Relaxed structures: Pnma Co2Si(101) on Ia-3 Dy2O3(110)

5 cells of Co2Si(101) on 2 of Dy2O3(110), with [11-1] along [1-1-1]; the film is strained by +4.7% and −2.7% in the plane and −0.8% along its normal. The learned potential PET-MAD placed the film on the substrate, for up to three pairs of terminations. DFT then relaxed up to 6 Å on each side of the interface, with the rest of the substrate held and the rest of the film rigid, and the same atoms of each slab alone.

The interface (120 Co, 80 Dy, 120 O and 60 Si atoms), relaxed in r2SCAN+rVV10:
380
Lattice="9.1537 0 0 3.0512 17.2604 0 0 0 43.2" pbc="T T F"
O 0.855 4.252 6.845
O 6.957 12.883 6.845
O 3.824 2.335 6.907
O 9.926 10.965 6.907
Dy 4.31 0.214 7.032
Dy 10.412 8.844 7.032
O 6.643 5.915 7.063
O 2.444 6.97 7.104
O 3.592 14.545 7.063
O 8.546 15.6 7.104
Dy 1.538 2.22 7.212
Dy 4.603 6.518 7.241
Dy 7.64 10.85 7.212
Dy 10.706 15.148 7.241
O 8.491 1.954 7.415
Dy 7.912 4.162 7.39
O 5.439 10.584 7.415
Dy 4.861 12.792 7.39
O 2.265 0.017 7.454
O 8.367 8.647 7.454
Dy 1.72 5.336 8.557
Dy 7.823 13.966 8.557
O 4.033 5.219 8.834
O 5.244 7.819 8.794
O 10.135 13.849 8.834
O 11.347 16.449 8.794
O 5.242 0.812 8.856
Dy 4.401 2.991 8.946
Dy 7.441 7.254 8.87
O 2.191 9.442 8.856
Dy 10.503 11.621 8.946
Dy 4.39 15.884 8.87
O 2.08 3.1 9.131
O 6.592 3.377 9.091
O 8.688 5.39 9.092
O 8.183 11.73 9.131
O 3.541 12.008 9.091
O 5.636 14.021 9.092
Dy 7.465 1.255 9.197
Dy 4.414 9.885 9.197
O 8.42 8.53 10.507
O 5.369 17.16 10.507
O 2.052 6.427 10.582
Dy 4.372 6.618 10.626
O 8.154 15.057 10.582
Dy 10.475 15.248 10.626
O 8.691 2.306 10.771
Dy 7.641 4.323 10.846
O 5.64 10.936 10.771
Dy 4.59 12.954 10.846
Dy 4.572 0 10.859
O 6.577 6.33 10.91
Dy 10.674 8.63 10.859
O 3.526 14.96 10.91
Dy 1.731 2.022 11.074
O 4.048 2.21 11.074
Dy 7.834 10.652 11.074
O 10.151 10.84 11.074
O 6.841 0.073 11.169
O 3.79 8.703 11.169
O 6.577 3.23 12.547
Dy 7.825 7.412 12.471
O 3.526 11.86 12.547
Dy 4.774 16.043 12.471
O 8.679 5.248 12.635
O 4.048 5.572 12.557
O 5.628 13.878 12.635
O 10.151 14.202 12.557
Dy 7.825 1.357 12.712
Dy 1.722 5.672 12.712
Dy 4.774 9.987 12.712
Dy 7.825 14.302 12.712
O 2.054 3.459 12.789
O 8.157 12.089 12.789
O 0.852 0.805 12.877
O 10.006 7.831 12.866
O 6.955 9.435 12.877
O 6.955 16.462 12.866
Dy 4.38 3.375 12.953
Dy 10.483 12.006 12.953
Dy 7.431 4.454 14.339
O 6.83 6.708 14.349
O 3.904 8.624 14.261
Dy 4.38 13.084 14.339
O 3.779 15.338 14.349
O 10.006 17.254 14.261
O 3.779 1.839 14.492
O 9.881 10.47 14.492
Dy 1.526 2.158 14.58
Dy 4.577 6.473 14.58
Dy 7.628 10.788 14.58
Dy 10.679 15.103 14.58
O 8.427 2.476 14.669
O 5.375 11.106 14.669
O 2.324 6.237 14.812
Dy 1.722 8.491 14.821
O 8.427 14.867 14.812
Dy 7.825 17.121 14.821
O 5.25 4.321 14.9
O 11.353 12.951 14.9
Dy 7.825 0.94 16.208
Dy 4.774 9.57 16.208
O 2.199 3.51 16.284
O 8.301 5.114 16.294
O 8.301 12.14 16.284
O 5.25 13.744 16.294
O 0.997 0.856 16.372
Dy 4.38 2.958 16.449
Dy 7.431 7.273 16.449
O 7.099 9.486 16.372
Dy 10.483 11.589 16.449
Dy 4.38 15.904 16.449
O 9.629 7.698 16.526
O 6.577 16.328 16.526
O 5.628 1.086 16.614
O 5.106 7.374 16.604
O 2.576 9.716 16.614
O 11.208 16.004 16.604
Dy 1.329 5.533 16.69
Dy 7.431 14.163 16.69
O 5.375 4.233 17.998
O 2.324 12.863 17.998
O 8.157 2.113 18.086
Dy 1.329 2.297 18.076
O 5.106 10.743 18.086
Dy 7.431 10.927 18.076
O 2.576 6.612 18.229
O 8.679 15.242 18.229
Dy 4.577 0 18.317
Dy 7.628 4.315 18.317
Dy 1.526 8.63 18.317
Dy 4.577 12.945 18.317
O 3.526 2.018 18.406
O 9.629 10.648 18.406
O 7.099 6.518 18.549
O 4.048 15.148 18.549
O 9.881 4.397 18.637
Dy 4.774 6.334 18.558
O 6.83 13.028 18.637
Dy 10.876 14.964 18.558
Dy 10.893 11.738 19.92
O 1.013 1.281 20.047
Dy 4.782 3.096 19.964
O 9.659 7.528 20.024
O 7.083 9.846 19.965
O 6.572 16.178 20.024
O 5.629 0.922 20.114
O 2.583 9.566 20.088
Dy 7.83 1.371 20.176
Dy 1.725 5.651 20.229
Dy 4.761 9.971 20.159
Dy 7.842 14.319 20.176
O 5.105 7.764 20.28
O 3.912 12.164 20.331
O 11.208 16.415 20.264
O 6.962 3.511 20.352
O 3.901 5.117 20.361
Dy 7.442 7.674 20.366
O 10.019 13.762 20.354
Dy 4.371 16.353 20.402
O 9.864 11.029 21.731
Dy 4.38 0.121 21.826
O 3.806 2.353 21.846
O 0.88 4.309 21.839
Dy 10.557 8.764 21.828
O 7.001 12.985 21.76
O 6.854 6.134 21.895
Dy 7.651 10.799 21.896
O 3.759 14.837 21.955
Dy 1.554 2.18 22.122
Dy 4.577 6.434 22.135
Dy 10.655 15.124 22.102
O 8.434 15.426 22.112
O 2.338 6.759 22.217
O 5.418 10.632 22.199
O 8.461 1.9 22.264
O 8.361 8.688 22.285
Dy 4.78 12.858 22.273
O 2.184 0.017 22.395
Dy 7.799 4.126 22.406
O 2.39 9.63 23.598
Dy 7.521 7.277 23.663
O 5.377 7.859 23.709
Dy 7.872 13.927 23.654
O 5.313 0.666 23.783
O 4.174 5.02 23.809
Dy 1.765 5.205 23.801
Dy 10.531 11.609 23.777
O 10.079 13.768 23.767
Dy 4.28 15.966 23.834
O 8.114 11.607 23.926
O 3.537 12.189 23.933
O 11.289 16.356 23.908
Dy 4.371 2.795 23.989
O 6.589 3.206 24.047
O 8.62 5.427 24.005
Dy 4.459 9.892 24.011
O 5.672 14.201 23.974
Dy 7.471 1.151 24.057
O 2.153 3.03 24.149
Si 7.696 11.316 25.524
Co 4.845 5.271 25.633
Co 5.328 0.275 25.655
Co 5.725 7.471 25.73
Si 5.579 14.007 25.709
Co 10.036 13.961 25.709
Co 3.446 12.849 25.824
Co 6.56 2.967 26.019
Co 7.632 5.483 26.003
Co 3.392 7.166 25.965
Co 2.196 10.455 26.038
Co 10.967 16.398 26.005
Si 1.598 0.489 26.227
Co 2.204 2.793 26.239
Si 9.373 3.998 26.275
Co 6.672 9.482 26.3
Co 8.903 1.773 26.36
Si 8.2 7.666 26.397
Co 4.268 9.451 26.502
Co 5.652 11.784 26.452
Co 7.622 13.341 26.548
Co 4.067 15.465 26.484
Co 6.409 16.255 26.536
Co 10.067 6.196 26.59
Si 1.681 8.393 26.606
Co 9.022 9.778 26.552
Si 8.698 15.525 26.676
Si 2.932 5.117 26.796
Si 9.852 12.042 26.77
Si 4.427 1.873 26.856
Si 7.012 0.91 27.256
Si 11.408 14.568 27.415
Si 6.01 4.545 27.504
Si 3.569 11.358 27.578
Si 4.683 7.724 27.755
Co 4.489 13.596 27.904
Co 3.222 17.195 27.943
Co 8.063 3.462 27.959
Co 6.813 6.858 27.956
Co 4.999 0.013 28.138
Co 2.696 0.966 28.184
Co 3.754 3.549 28.181
Co 5.653 10.274 28.18
Co 8.151 11.359 28.218
Co 9.324 13.832 28.171
Co 1.399 4.362 28.29
Co 2.537 6.935 28.269
Co 9.404 7.902 28.349
Co 10.53 10.411 28.274
Si 0.817 2.172 28.417
Si 8.714 5.658 28.444
Co 7.051 14.843 28.368
Si 7.548 9.112 28.491
Si 6.358 12.588 28.536
Si 5.112 15.979 28.494
Co 5.94 2.444 28.62
Co 10.243 16.226 28.59
Co 4.704 5.79 28.827
Co 2.337 12.77 28.823
Co 3.518 9.347 28.855
Co 8.07 1.369 29.473
Co 3.233 15.148 29.501
Co 6.886 4.817 29.621
Co 5.72 8.276 29.684
Co 4.487 11.782 29.68
Si 4.136 1.625 29.879
Si 9.62 11.984 29.902
Si 2.868 5.049 29.954
Si 1.7 8.536 29.991
Si 8.458 15.48 29.954
Co 1.137 0.306 30.116
Co 2.256 2.813 30.103
Co 9.062 3.737 30.149
Co 10.191 6.303 30.125
Co 8.997 9.773 30.119
Co 7.812 13.238 30.144
Co 5.453 14.143 30.124
Co 6.556 16.68 30.13
Co 7.872 7.199 30.155
Co 6.692 10.689 30.192
Co 5.965 0.407 30.393
Co 4.715 3.804 30.431
Co 10.233 14.213 30.43
Co 3.518 7.287 30.46
Co 2.292 10.76 30.48
Si 6.911 2.834 30.731
Si 11.191 16.662 30.69
Si 5.722 6.303 30.802
Si 4.524 9.793 30.807
Si 3.29 13.261 30.812
Si 0.557 2.043 31.503
Si 8.491 5.495 31.503
Si 7.27 8.947 31.503
Si 6.05 12.399 31.503
Si 4.829 15.852 31.503
Co 2.78 1.084 31.848
Co 1.56 4.536 31.848
Co 9.493 7.989 31.848
Co 8.272 11.441 31.848
Co 7.052 14.893 31.848
Co 7.561 1.152 32.14
Co 6.34 4.604 32.14
Co 5.12 8.056 32.14
Co 3.899 11.508 32.14
Co 2.679 14.96 32.14
Co 5.245 2.089 32.188
Co 4.025 5.541 32.188
Co 2.804 8.993 32.188
Co 10.738 12.445 32.188
Co 9.517 15.897 32.188
Si 3.39 3.316 32.334
Si 2.17 6.768 32.334
Si 10.103 10.22 32.334
Si 8.882 13.672 32.334
Si 7.662 17.124 32.334
Co 0.587 0.076 32.644
Co 8.52 3.528 32.644
Co 7.3 6.981 32.644
Co 6.079 10.433 32.644
Co 4.859 13.885 32.644
Co 1.568 2.537 33.501
Co 9.501 5.989 33.501
Co 8.281 9.441 33.501
Co 7.06 12.893 33.501
Co 5.84 16.345 33.501
Si 6.704 2.737 33.863
Si 5.484 6.189 33.863
Si 4.263 9.641 33.863
Si 3.043 13.093 33.863
Si 10.976 16.545 33.863
Co 6.058 0.506 34.017
Co 4.838 3.958 34.017
Co 3.617 7.41 34.017
Co 2.397 10.862 34.017
Co 10.33 14.314 34.017
Co 3.734 1.46 34.067
Co 2.514 4.912 34.067
Co 10.447 8.364 34.067
Co 9.226 11.816 34.067
Co 8.006 15.268 34.067
Co 8.559 1.51 34.314
Co 7.339 4.962 34.314
Co 6.118 8.414 34.314
Co 4.898 11.866 34.314
Co 3.677 15.318 34.314
Si 1.539 0.559 34.639
Si 9.473 4.011 34.639
Si 8.252 7.463 34.639
Si 7.032 10.915 34.639
Si 5.811 14.367 34.639
Si 3.3 3.265 35.585
Si 2.08 6.717 35.585
Si 10.013 10.169 35.585
Si 8.793 13.621 35.585
Si 7.572 17.073 35.585
Co 5.34 2.174 35.778
Co 4.12 5.626 35.778
Co 2.899 9.078 35.778
Co 10.832 12.53 35.778
Co 9.612 15.982 35.778
Co 0.999 2.338 35.965
Co 7.798 3.136 36.003
Co 8.932 5.79 35.965
Co 6.578 6.588 36.003
Co 7.712 9.242 35.965
Co 5.357 10.04 36.003
Co 6.491 12.695 35.965
Co 4.136 13.492 36.003
Co 5.271 16.147 35.965
Co 12.07 16.944 36.003
Si 7.191 0.937 36.112
Si 5.97 4.39 36.112
Si 4.75 7.842 36.112
Si 3.529 11.294 36.112
Si 11.462 14.746 36.112
Co 2.93 1.138 36.345
Co 1.709 4.59 36.345
Co 9.642 8.042 36.345
Co 8.422 11.494 36.345
Co 7.201 14.947 36.345

The strained slab of Pnma Co2Si(101) alone (120 Co and 60 Si atoms), relaxed in r2SCAN+rVV10:
180
Lattice="9.1537 0 0 3.0512 17.2604 0 0 0 24" pbc="T T F"
Co 5.974 0.505 6.794
Co 4.754 3.957 6.794
Co 3.534 7.41 6.794
Co 2.312 10.861 6.794
Co 10.246 14.314 6.794
Si 1.695 0.688 6.954
Si 9.627 4.14 6.955
Si 8.408 7.592 6.954
Si 7.186 11.044 6.954
Si 5.966 14.496 6.954
Co 9.009 1.928 7.138
Co 7.789 5.38 7.138
Co 6.569 8.832 7.138
Co 5.348 12.284 7.138
Co 4.127 15.736 7.138
Co 6.638 2.742 7.169
Co 5.418 6.195 7.169
Co 4.197 9.646 7.169
Co 2.977 13.098 7.17
Co 10.91 16.551 7.17
Co 2.289 2.892 7.378
Co 10.223 6.344 7.378
Co 9.002 9.796 7.378
Co 7.781 13.248 7.378
Co 6.561 16.7 7.378
Si 4.307 1.796 7.486
Si 3.088 5.249 7.487
Si 1.865 8.7 7.484
Si 9.8 12.153 7.486
Si 8.579 15.605 7.486
Si 7.338 1.078 8.508
Si 6.118 4.531 8.508
Si 4.897 7.983 8.508
Si 3.676 11.435 8.508
Si 11.61 14.887 8.508
Co 0.316 0.094 8.802
Co 8.249 3.546 8.802
Co 7.029 6.998 8.802
Co 5.808 10.45 8.802
Co 4.587 13.902 8.802
Co 5.131 0.166 9.06
Co 2.824 1.112 9.132
Co 3.911 3.618 9.06
Co 1.603 4.563 9.132
Co 2.691 7.071 9.06
Co 9.537 8.016 9.132
Co 10.624 10.522 9.06
Co 8.316 11.468 9.132
Co 9.403 13.974 9.06
Co 7.096 14.92 9.132
Si 0.956 2.327 9.272
Si 8.89 5.779 9.272
Si 7.669 9.231 9.272
Si 6.449 12.683 9.272
Si 5.228 16.135 9.272
Co 6.089 2.55 9.649
Co 4.868 6.003 9.649
Co 3.648 9.455 9.649
Co 2.427 12.907 9.649
Co 10.361 16.359 9.649
Co 8.296 1.536 10.497
Co 7.076 4.988 10.496
Co 5.855 8.441 10.497
Co 4.635 11.893 10.496
Co 3.414 15.345 10.497
Si 4.264 1.76 10.788
Si 3.043 5.212 10.788
Si 1.823 8.664 10.788
Si 9.756 12.116 10.788
Si 8.536 15.569 10.788
Co 1.314 0.457 10.991
Co 2.406 2.984 10.964
Co 9.247 3.909 10.991
Co 1.186 6.436 10.963
Co 8.027 7.361 10.991
Co 9.119 9.888 10.964
Co 6.806 10.813 10.991
Co 7.898 13.34 10.964
Co 5.586 14.265 10.991
Co 6.678 16.792 10.964
Co 6.085 0.527 11.303
Co 4.864 3.98 11.303
Co 3.644 7.432 11.303
Co 2.423 10.884 11.303
Co 10.356 14.336 11.303
Si 7.078 3.012 11.641
Si 5.858 6.464 11.641
Si 4.638 9.917 11.641
Si 3.417 13.368 11.641
Si 11.35 16.821 11.641
Si 0.689 2.18 12.357
Si 8.623 5.633 12.357
Si 7.402 9.085 12.357
Si 6.182 12.537 12.357
Si 4.961 15.989 12.357
Co 2.912 1.222 12.702
Co 1.692 4.674 12.702
Co 9.625 8.126 12.702
Co 8.404 11.578 12.702
Co 7.184 15.03 12.702
Co 7.692 1.289 12.994
Co 5.377 2.226 13.042
Co 6.472 4.741 12.994
Co 4.157 5.678 13.042
Co 5.251 8.193 12.994
Co 2.936 9.13 13.042
Co 4.031 11.645 12.994
Co 10.869 12.582 13.042
Co 2.81 15.098 12.994
Co 9.649 16.034 13.042
Si 4.742 0.001 13.188
Si 3.522 3.453 13.188
Si 2.301 6.905 13.188
Si 10.235 10.358 13.188
Si 9.014 13.809 13.188
Co 0.719 0.214 13.498
Co 8.652 3.666 13.498
Co 7.432 7.118 13.498
Co 6.211 10.57 13.498
Co 4.991 14.022 13.498
Co 1.7 2.674 14.355
Co 9.633 6.126 14.355
Co 8.413 9.578 14.355
Co 7.192 13.03 14.355
Co 5.972 16.482 14.355
Si 6.836 2.874 14.717
Si 5.615 6.326 14.717
Si 4.395 9.778 14.717
Si 3.174 13.23 14.717
Si 11.108 16.682 14.717
Co 6.19 0.643 14.871
Co 3.866 1.597 14.921
Co 4.97 4.095 14.871
Co 2.645 5.049 14.921
Co 3.749 7.547 14.871
Co 10.579 8.501 14.921
Co 2.529 10.999 14.871
Co 9.358 11.953 14.921
Co 10.462 14.451 14.871
Co 8.138 15.405 14.921
Co 8.691 1.647 15.168
Co 7.471 5.099 15.168
Co 6.25 8.551 15.168
Co 5.03 12.003 15.168
Co 3.809 15.455 15.168
Si 1.671 0.696 15.493
Si 9.604 4.148 15.493
Si 8.384 7.6 15.493
Si 7.163 11.052 15.493
Si 5.943 14.505 15.493
Si 3.432 3.402 16.439
Si 2.212 6.854 16.439
Si 10.145 10.306 16.439
Si 8.925 13.758 16.439
Si 7.704 17.21 16.439
Co 5.472 2.311 16.632
Co 4.251 5.763 16.632
Co 3.031 9.216 16.632
Co 10.964 12.668 16.632
Co 9.744 16.12 16.632
Co 1.131 2.475 16.819
Co 9.064 5.928 16.819
Co 7.844 9.38 16.819
Co 6.623 12.832 16.819
Co 5.403 16.284 16.819
Co 7.93 3.273 16.858
Co 6.709 6.725 16.858
Co 5.489 10.177 16.858
Co 4.268 13.629 16.858
Co 3.048 17.081 16.858
Si 7.322 1.075 16.966
Si 6.102 4.527 16.966
Si 4.881 7.979 16.966
Si 3.661 11.431 16.966
Si 11.594 14.883 16.966
Co 3.062 1.275 17.199
Co 1.841 4.728 17.199
Co 9.774 8.18 17.199
Co 8.554 11.632 17.199
Co 7.333 15.084 17.199

The interface (120 Co, 80 Dy, 120 O and 60 Si atoms), relaxed in r2SCAN+rVV10:
380
Lattice="9.1537 0 0 3.0512 17.2604 0 0 0 43.2" pbc="T T F"
O 0.855 4.252 6.749
O 6.957 12.883 6.749
O 3.824 2.335 6.811
O 9.926 10.965 6.811
Dy 4.31 0.214 6.936
Dy 10.412 8.844 6.936
O 6.643 5.915 6.967
O 2.444 6.97 7.008
O 3.592 14.545 6.967
O 8.546 15.6 7.008
Dy 1.538 2.22 7.116
Dy 4.603 6.518 7.145
Dy 7.64 10.85 7.116
Dy 10.706 15.148 7.145
O 8.491 1.954 7.319
Dy 7.912 4.162 7.294
O 5.439 10.584 7.319
Dy 4.861 12.792 7.294
O 2.265 0.017 7.358
O 8.367 8.647 7.358
Dy 1.72 5.336 8.461
Dy 7.823 13.966 8.461
O 4.033 5.219 8.738
O 5.244 7.819 8.699
O 10.135 13.849 8.738
O 11.347 16.449 8.699
O 5.242 0.812 8.76
Dy 7.441 7.254 8.774
O 2.191 9.442 8.76
Dy 4.39 15.884 8.774
Dy 4.401 2.991 8.85
Dy 10.503 11.621 8.85
O 2.08 3.1 9.035
O 6.592 3.377 8.995
O 8.688 5.39 8.996
O 8.183 11.73 9.035
O 3.541 12.008 8.995
O 5.636 14.021 8.996
Dy 7.465 1.255 9.101
Dy 4.414 9.885 9.101
O 8.42 8.53 10.411
O 5.369 17.16 10.411
O 2.052 6.427 10.486
Dy 4.372 6.618 10.53
O 8.154 15.057 10.486
Dy 10.475 15.248 10.53
O 8.691 2.306 10.675
O 5.64 10.936 10.675
Dy 4.572 0 10.763
Dy 7.641 4.323 10.75
O 6.577 6.33 10.814
Dy 10.674 8.63 10.763
Dy 4.59 12.954 10.75
O 3.526 14.96 10.814
Dy 1.731 2.022 10.978
O 4.048 2.21 10.978
Dy 7.834 10.652 10.978
O 10.151 10.84 10.978
O 6.841 0.073 11.073
O 3.79 8.703 11.073
Dy 7.825 7.412 12.375
Dy 4.774 16.043 12.375
O 6.577 3.23 12.451
O 8.679 5.248 12.539
O 4.048 5.572 12.461
O 3.526 11.86 12.451
O 5.628 13.878 12.539
O 10.151 14.202 12.461
Dy 7.825 1.357 12.616
Dy 1.722 5.672 12.616
Dy 4.774 9.987 12.616
Dy 7.825 14.302 12.616
O 2.054 3.459 12.693
O 8.157 12.089 12.693
O 0.852 0.805 12.781
O 10.006 7.831 12.771
O 6.955 9.435 12.781
O 6.955 16.462 12.771
Dy 4.38 3.375 12.857
Dy 10.483 12.006 12.857
Dy 7.431 4.454 14.244
O 3.904 8.624 14.165
Dy 4.38 13.084 14.244
O 10.006 17.254 14.165
O 6.83 6.708 14.253
O 3.779 15.338 14.253
O 3.779 1.839 14.396
O 9.881 10.47 14.396
Dy 1.526 2.158 14.485
Dy 4.577 6.473 14.485
Dy 7.628 10.788 14.485
Dy 10.679 15.103 14.485
O 8.427 2.476 14.573
O 5.375 11.106 14.573
O 2.324 6.237 14.716
Dy 1.722 8.491 14.725
O 8.427 14.867 14.716
Dy 7.825 17.121 14.725
O 5.25 4.321 14.804
O 11.353 12.951 14.804
Dy 7.825 0.94 16.112
Dy 4.774 9.57 16.112
O 2.199 3.51 16.188
O 8.301 5.114 16.198
O 8.301 12.14 16.188
O 5.25 13.744 16.198
O 0.997 0.856 16.276
O 7.099 9.486 16.276
Dy 4.38 2.958 16.353
Dy 7.431 7.273 16.353
O 9.629 7.698 16.43
Dy 10.483 11.589 16.353
Dy 4.38 15.904 16.353
O 6.577 16.328 16.43
O 5.628 1.086 16.518
O 5.106 7.374 16.508
O 2.576 9.716 16.518
O 11.208 16.004 16.508
Dy 1.329 5.533 16.594
Dy 7.431 14.163 16.594
O 5.375 4.233 17.902
O 2.324 12.863 17.902
O 8.157 2.113 17.99
Dy 1.329 2.297 17.981
O 5.106 10.743 17.99
Dy 7.431 10.927 17.981
O 2.576 6.612 18.133
O 8.679 15.242 18.133
Dy 4.577 0 18.221
Dy 7.628 4.315 18.221
Dy 1.526 8.63 18.221
Dy 4.577 12.945 18.221
O 3.526 2.018 18.31
O 9.629 10.648 18.31
O 9.881 4.397 18.541
Dy 4.774 6.334 18.462
O 7.099 6.518 18.453
O 6.83 13.028 18.541
Dy 10.876 14.964 18.462
O 4.048 15.148 18.453
Dy 4.752 3.103 19.836
Dy 10.876 11.726 19.843
O 1.001 1.273 19.935
O 6.574 16.172 19.918
O 5.633 0.924 20
Dy 7.827 1.339 20.045
O 9.628 7.575 19.973
O 7.087 9.925 19.97
Dy 1.702 5.681 20.133
O 5.133 7.771 20.094
O 2.562 9.559 20.068
Dy 4.768 10 20.081
Dy 7.84 14.284 20.086
O 3.858 5.112 20.196
O 3.882 12.177 20.222
O 11.2 16.411 20.162
O 6.953 3.515 20.275
Dy 7.411 7.73 20.337
O 10.021 13.747 20.264
Dy 4.369 16.341 20.303
Dy 4.365 0.07 21.654
O 3.759 2.269 21.655
O 9.798 11.023 21.676
O 6.928 13.049 21.685
O 0.789 4.372 21.82
Dy 10.453 8.76 21.767
O 3.761 14.869 21.846
Dy 1.525 2.166 22
O 6.952 6.139 21.96
Dy 4.56 6.481 21.951
Dy 7.546 10.888 22.022
Dy 10.671 15.122 21.971
O 8.45 15.424 21.973
O 8.461 1.878 22.117
O 2.335 6.832 22.071
O 5.344 10.74 22.111
Dy 7.741 4.089 22.213
Dy 4.7 12.891 22.223
O 2.197 0.014 22.277
O 8.299 8.732 22.286
O 5.354 8.132 23.12
O 3.998 4.869 23.253
Dy 7.686 14.068 23.616
O 5.396 0.43 23.709
Dy 4.349 2.837 23.696
Dy 1.87 5.214 23.679
Dy 7.347 7.456 23.716
Dy 10.282 11.669 23.707
O 3.327 12.102 23.744
O 11.359 16.34 23.711
O 6.554 3.102 23.778
Dy 4.337 9.895 23.838
O 10.055 13.868 23.761
Dy 4.381 15.957 23.782
Dy 7.53 1.107 23.914
O 2.083 9.602 23.891
O 2.034 2.941 24.047
O 8.011 11.928 24.036
O 5.546 14.115 23.97
O 9.205 6.371 24.669
Si 8.239 17.028 25.29
Si 10.133 13.87 25.488
Si 1.958 9.851 25.649
Si 3.417 7.042 25.735
Co 3.181 12.768 25.712
Co 11.19 16.215 25.729
Co 6.596 2.872 25.819
Co 5.51 13.741 25.872
Co 2.306 2.756 25.971
Co 8.04 12.618 25.988
Co 5.528 5.907 26.092
Co 1.232 6.195 26.221
Co 4.229 9.211 26.238
Co 6.79 10.264 26.237
Co 6.405 16.128 26.172
Co 1.359 0.056 26.336
Co 9.135 3.39 26.284
Co 8.097 6.909 26.256
Si 4.442 3.328 26.352
Co 9.069 9.375 26.369
Si 4.965 11.545 26.433
Si 7.428 4.787 26.504
Si 6.216 8.108 26.473
Si 3.766 15.029 26.499
Co 8.831 15.252 26.539
Co 4.237 1.198 26.618
Si 8.537 1.219 26.553
Co 10.225 11.783 26.613
Co 3.406 5.126 26.878
Co 2.181 8.304 27.103
Co 6.565 0.352 27.19
Co 11.032 14.244 27.518
Si 6.97 14.377 27.549
Co 3.119 10.811 27.605
Si 1.537 4.146 27.745
Co 4.4 7.342 27.776
Si 8.287 11.055 27.784
Co 5.671 4.128 27.888
Si 9.424 7.566 27.986
Co 6.419 12.248 28.021
Co 4.087 13.201 28.002
Si 2.677 0.645 28.057
Co 0.895 1.951 28.096
Co 7.659 2.767 28.117
Co 8.882 5.336 28.148
Co 6.618 6.394 28.148
Co 11.914 16.625 28.081
Co 7.612 8.82 28.192
Co 5.363 9.792 28.177
Co 5.147 15.662 28.182
Co 8.823 13.263 28.303
Co 7.565 16.599 28.332
Co 3.361 2.901 28.373
Si 5.476 1.859 28.508
Co 2.11 6.305 28.508
Co 10.078 9.876 28.467
Si 9.761 15.738 28.604
Si 11.045 12.318 28.7
Si 4.296 5.408 28.945
Si 3.26 8.941 28.91
Si 8.352 1.111 29.486
Si 7.196 4.58 29.522
Si 5.89 8.033 29.536
Si 4.712 11.538 29.451
Si 3.409 14.895 29.455
Co 1.348 0.125 29.839
Co 9.326 3.562 29.813
Co 6.943 10.564 29.807
Co 5.679 13.925 29.774
Co 8.126 7.043 29.858
Co 6.201 0.234 30.026
Co 3.895 1.133 30.121
Co 1.438 8.059 30.141
Co 2.539 10.665 30.132
Co 9.376 11.546 30.14
Co 10.448 14.039 30.079
Co 8.17 14.969 30.136
Co 4.971 3.597 30.161
Co 2.628 4.524 30.179
Co 3.745 7.158 30.193
Si 2.012 2.33 30.315
Si 8.734 9.291 30.348
Si 7.527 12.763 30.296
Si 6.292 16.167 30.32
Si 9.951 5.798 30.355
Co 3.498 12.986 30.645
Co 11.398 16.395 30.644
Co 7.15 2.587 30.665
Co 5.926 6.044 30.66
Co 4.721 9.574 30.668
Co 9.325 1.569 31.505
Co 8.104 5.021 31.505
Co 6.884 8.473 31.505
Co 5.663 11.925 31.505
Co 4.443 15.377 31.505
Si 5.323 1.803 31.833
Si 4.103 5.255 31.833
Si 2.882 8.707 31.833
Si 10.816 12.159 31.833
Si 9.595 15.612 31.833
Co 2.371 0.5 32.017
Co 3.469 3.027 32.009
Co 1.15 3.952 32.017
Co 2.249 6.479 32.009
Co 9.084 7.404 32.017
Co 10.182 9.932 32.009
Co 7.863 10.857 32.017
Co 8.961 13.384 32.009
Co 6.643 14.309 32.017
Co 7.741 16.836 32.009
Co 7.148 0.58 32.345
Co 5.927 4.032 32.345
Co 4.707 7.484 32.345
Co 3.486 10.936 32.345
Co 11.419 14.388 32.345
Si 8.159 3.072 32.664
Si 6.938 6.524 32.664
Si 5.718 9.976 32.664
Si 4.497 13.429 32.664
Si 3.277 16.881 32.664
Si 1.754 2.219 33.351
Si 9.687 5.671 33.351
Si 8.467 9.123 33.351
Si 7.246 12.576 33.351
Si 6.026 16.028 33.351
Co 3.985 1.262 33.73
Co 2.765 4.714 33.73
Co 1.544 8.166 33.73
Co 9.477 11.618 33.73
Co 8.257 15.07 33.73
Co 8.746 1.333 34.044
Co 7.525 4.785 34.044
Co 6.305 8.237 34.044
Co 5.084 11.689 34.044
Co 3.864 15.141 34.044
Co 6.467 2.295 34.067
Co 5.246 5.747 34.067
Co 4.026 9.199 34.067
Co 2.805 12.651 34.067
Co 10.738 16.103 34.067
Si 5.819 0.037 34.276
Si 4.598 3.489 34.276
Si 3.378 6.941 34.276
Si 2.157 10.393 34.276
Si 10.09 13.845 34.276
Co 1.756 0.243 34.508
Co 9.69 3.695 34.508
Co 8.469 7.147 34.508
Co 7.248 10.599 34.508
Co 6.028 14.051 34.508
Co 2.734 2.688 35.349
Co 1.514 6.14 35.349
Co 9.447 9.592 35.349
Co 8.226 13.044 35.349
Co 7.006 16.497 35.349
Co 4.933 1.574 35.844
Si 7.887 2.952 35.806
Co 3.712 5.026 35.844
Si 6.667 6.404 35.806
Co 2.492 8.478 35.844
Si 5.446 9.856 35.806
Co 10.425 11.93 35.844
Si 4.226 13.308 35.806
Co 9.205 15.383 35.844
Si 3.005 16.76 35.806
Co 7.278 0.758 35.863
Co 6.057 4.21 35.863
Co 4.837 7.662 35.863
Co 3.616 11.114 35.863
Co 11.549 14.566 35.863
Co 0.652 1.739 36.156
Co 8.585 5.191 36.156
Co 7.365 8.643 36.156
Co 6.144 12.095 36.156
Co 4.924 15.547 36.156
Si 2.815 0.76 36.447
Si 1.594 4.212 36.447
Si 9.527 7.664 36.447
Si 8.307 11.116 36.447
Si 7.086 14.568 36.447
